Relaxed structures: Cu4Ga3AlSe8

In Cu4Ga3AlSe8, one Se atom in 16 (site 4 of 8) was replaced by P or As. All runs used one cell of 32 atoms, in which the atoms and the lattice relaxed.

Cu4Ga3AlSe8 (P1), relaxed in r2SCAN:
32
Lattice="2.8023 6.2102 0.0065 -8.407 6.2089 0.0051 -2.8028 -1.1602 10.0014" pbc="T T T"
Cu -2.805 6.206 0.008
Cu 2.799 6.207 0.008
Se -1.406 1.859 0.641
Se -4.208 8.069 0.647
Cu -0.001 3.727 1.259
Cu -2.804 9.936 1.265
Se -7.001 5.604 1.873
Se -1.396 5.605 1.874
Al -5.611 7.465 2.506
Al -0.006 7.466 2.507
Se -4.211 3.109 3.129
Se -7.013 9.318 3.135
Ga -2.807 4.991 3.756
Ga -5.609 11.201 3.762
Se -1.418 0.659 4.373
Se -4.22 6.868 4.379
Cu -0.013 2.516 5.004
Cu -2.816 8.726 5.01
Se -6.994 4.386 5.631
Se -1.389 4.387 5.632
Cu -5.62 6.258 6.255
Cu -0.015 6.259 6.256
Se -4.215 1.908 6.863
Se -7.017 8.117 6.869
Ga -2.812 3.784 7.509
Ga -5.615 9.993 7.515
Se -9.839 5.653 8.129
Se -4.234 5.654 8.129
Ga -8.419 7.519 8.761
Ga -2.814 7.52 8.761
Se -7.014 3.188 9.402
Se -1.409 3.189 9.402

P substituting for Se (site 4 of 8) in Cu4Ga3AlSe8 (P1), 1 in 16, relaxed in r2SCAN:
32
Lattice="2.7857 6.186 0.0014 -8.3899 6.1994 0.0008 -2.7936 -1.1606 9.9872" pbc="T T T"
Cu -2.791 6.195 0.018
Cu -5.604 12.379 0.006
Se -1.406 1.852 0.639
Se -4.203 8.046 0.642
Cu -0.012 3.721 1.263
Cu -2.8 9.895 1.278
Se -6.972 5.605 1.856
Se -1.413 5.574 1.889
Al -0.037 7.443 2.502
Al -5.536 7.429 2.581
Se -7.002 9.294 3.115
Se -4.215 3.105 3.155
Ga -5.6 11.168 3.727
Ga -2.902 5.113 3.797
Se -1.41 0.657 4.365
P -4.235 6.877 4.41
Cu -2.915 8.595 4.954
Cu -8.388 8.706 4.998
Se -6.95 4.382 5.608
Se -1.397 4.359 5.599
Cu -5.519 6.271 6.117
Cu -0.034 6.225 6.234
Se -4.218 1.895 6.834
Se -6.993 8.068 6.848
Ga -2.797 3.77 7.476
Ga -5.597 9.956 7.488
Se -9.818 5.634 8.104
Se -4.243 5.621 8.107
Ga -2.817 7.483 8.737
Ga -8.395 7.497 8.752
Se -6.994 3.178 9.392
Se -1.417 3.169 9.389

P substituting for Se (site 4 of 8) in Cu4Ga3AlSe8 (P1), 1 in 16, relaxed in PBEsol:
32
Lattice="2.7666 6.1643 -0.0102 -8.3337 6.1784 -0.0099 -2.7756 -1.1747 9.9293" pbc="T T T"
Cu -2.775 6.175 0.007
Cu -5.568 12.338 -0.018
Se -1.371 1.845 0.628
Se -4.151 8.018 0.624
Cu -0.014 3.704 1.248
Cu -2.782 9.862 1.25
Se -1.408 5.537 1.847
Se -6.925 5.571 1.812
Al -0.039 7.413 2.471
Al -5.494 7.396 2.559
Se -4.21 3.096 3.129
Se -6.981 9.254 3.078
Ga -5.563 11.12 3.682
Ga -2.884 5.094 3.766
Se -1.4 0.655 4.358
P -4.206 6.858 4.404
Cu -2.879 8.568 4.913
Cu -8.332 8.664 4.949
Se -1.365 4.332 5.552
Se -6.881 4.355 5.565
Cu -5.493 6.232 6.09
Cu -0.033 6.191 6.182
Se -4.19 1.865 6.764
Se -6.95 8.015 6.771
Ga -2.777 3.743 7.424
Ga -5.562 9.906 7.422
Se -9.779 5.599 8.044
Se -4.24 5.585 8.047
Ga -2.8 7.442 8.668
Ga -8.343 7.455 8.686
Se -6.948 3.161 9.35
Se -1.41 3.153 9.349

As substituting for Se (site 4 of 8) in Cu4Ga3AlSe8 (P1), 1 in 16, relaxed in r2SCAN:
32
Lattice="2.79 6.2011 0.0011 -8.4145 6.2198 -0.0037 -2.7966 -1.1646 10.0122" pbc="T T T"
Cu -2.81 6.209 0.022
Se -1.408 1.856 0.635
Se -4.222 8.072 0.624
Cu -0.017 3.73 1.252
Cu -2.812 9.922 1.27
Se -7.003 5.613 1.843
Se -1.41 5.586 1.878
Al -5.587 7.464 2.536
Al -0.033 7.453 2.5
Se -4.213 3.108 3.14
Se -7.038 9.329 3.107
Ga -5.625 11.2 3.722
Ga -2.874 5.094 3.792
Se -1.413 0.654 4.369
As -4.257 6.912 4.448
Cu -8.409 8.722 4.998
Cu -2.847 8.702 4.994
Se -6.984 4.398 5.618
Se -1.386 4.357 5.616
Cu -0.03 6.234 6.246
Cu -5.599 6.261 6.234
Se -4.209 1.898 6.861
Se -7.028 8.101 6.867
Ga -2.794 3.779 7.496
Ga -5.62 9.983 7.506
Se -4.242 5.628 8.146
Se -9.843 5.652 8.118
Ga -8.427 7.523 8.766
Ga -2.822 7.505 8.758
Se -7.011 3.185 9.406
Se -1.418 3.178 9.411
Cu -0.01 5.031 10.009

As substituting for Se (site 4 of 8) in Cu4Ga3AlSe8 (P1), 1 in 16, relaxed in PBEsol:
32
Lattice="2.7709 6.18 -0.0107 -8.3579 6.1991 -0.0148 -2.7783 -1.1792 9.9555" pbc="T T T"
Cu -2.794 6.188 0.011
Se -1.373 1.849 0.625
Se -4.169 8.045 0.604
Cu -0.018 3.714 1.237
Cu -2.794 9.888 1.241
Se -6.955 5.579 1.798
Se -1.404 5.55 1.835
Al -5.545 7.432 2.511
Al -0.035 7.423 2.469
Se -4.209 3.1 3.113
Se -7.017 9.29 3.07
Ga -5.586 11.153 3.678
Ga -2.855 5.074 3.761
Se -1.403 0.652 4.364
As -4.229 6.894 4.442
Cu -8.352 8.68 4.948
Cu -2.81 8.673 4.953
Se -1.354 4.33 5.57
Se -6.913 4.371 5.576
Cu -5.571 6.223 6.207
Cu -0.029 6.2 6.194
Se -4.179 1.866 6.793
Se -6.986 8.049 6.79
Ga -2.773 3.752 7.444
Ga -5.585 9.934 7.441
Se -9.804 5.618 8.059
Se -4.238 5.591 8.09
Ga -8.375 7.482 8.701
Ga -2.804 7.464 8.69
Se -6.965 3.168 9.365
Se -1.41 3.162 9.373
Cu -0.011 4.997 9.939
